Relaxed structures from a DFT study of perovskite SrTiO3; (110) film at -1% biaxial strain

They can include metastable forms, forms that only their symmetry keeps from distorting, and reference structures, such as a clean host or a free molecule. Many lattices were held, and may come from another functional. Learned potentials proposed many of the starting structures, and made any amorphous part.

A crystal, started in the perovskite structure (SrTiO3), loosely relaxed in PBEsol while clamped as a (110) film:
{"group": "Cm", "cell": {"a": 7.765, "b": 7.708, "c": 5.45, "beta": 134.43}, "sites": [["O", "2a", 0.026, 0, 0.5307], ["O", "2a", 0.453, 0, 0.4744], ["O", "4b", 0.2393, 0.2725, 0.502], ["O", "4b", 0.2393, 0.2643, 0.0024], ["Sr", "2a", 0.4943, 0, 0.0056], ["Sr", "2a", 0.4945, 0.5, 0.0061], ["Ti", "4b", 0.4974, 0.2495, 0.5086]]}

A crystal, started in the perovskite structure (SrTiO3), relaxed in PBEsol while clamped as a (110) film:
{"group": "Cm", "cell": {"a": 7.775, "b": 7.708, "c": 5.45, "beta": 134.5}, "sites": [["O", "2a", 0.0314, 0.5, 0.5256], ["O", "2a", 0.4577, 0.5, 0.4541], ["O", "4b", 0.2443, 0.2308, 0.4893], ["O", "4b", 0.2444, 0.2319, 0.9898], ["Sr", "2a", 0, 0.5, 0.9946], ["Sr", "2a", 0.5, 0.5, 0.9945], ["Ti", "4b", 0.0034, 0.2495, 0.4978]]}

A crystal, started in the perovskite structure (SrTiO3), relaxed in r2SCAN+rVV10 while clamped as a (110) film:
{"group": "Cm", "cell": {"a": 7.782, "b": 7.717, "c": 5.457, "beta": 134.51}, "sites": [["O", "2a", 0.0345, 0, 0.534], ["O", "2a", 0.4738, 0, 0.4741], ["O", "4b", 0.2542, 0.265, 0.0041], ["O", "4b", 0.2542, 0.2654, 0.5041], ["Sr", "2a", 0.0008, 0.5, 0.0008], ["Sr", "2a", 0.0017, 0, 0.0017], ["Ti", "4b", 0.4996, 0.2502, 0.4995]]}

A crystal, started in the perovskite structure (SrTiO3), relaxed in LDA while clamped as a (110) film:
{"group": "C2/m", "cell": {"a": 7.701, "b": 7.63, "c": 5.395, "beta": 134.44}, "sites": [["O", "4g", 0, 0.2287, 0], ["O", "4h", 0, 0.2301, 0.5], ["O", "4i", 0.2093, 0.5, 0.9607], ["Sr", "4i", 0.2499, 0, 0.5], ["Ti", "4e", 0.25, 0.25, 0]]}
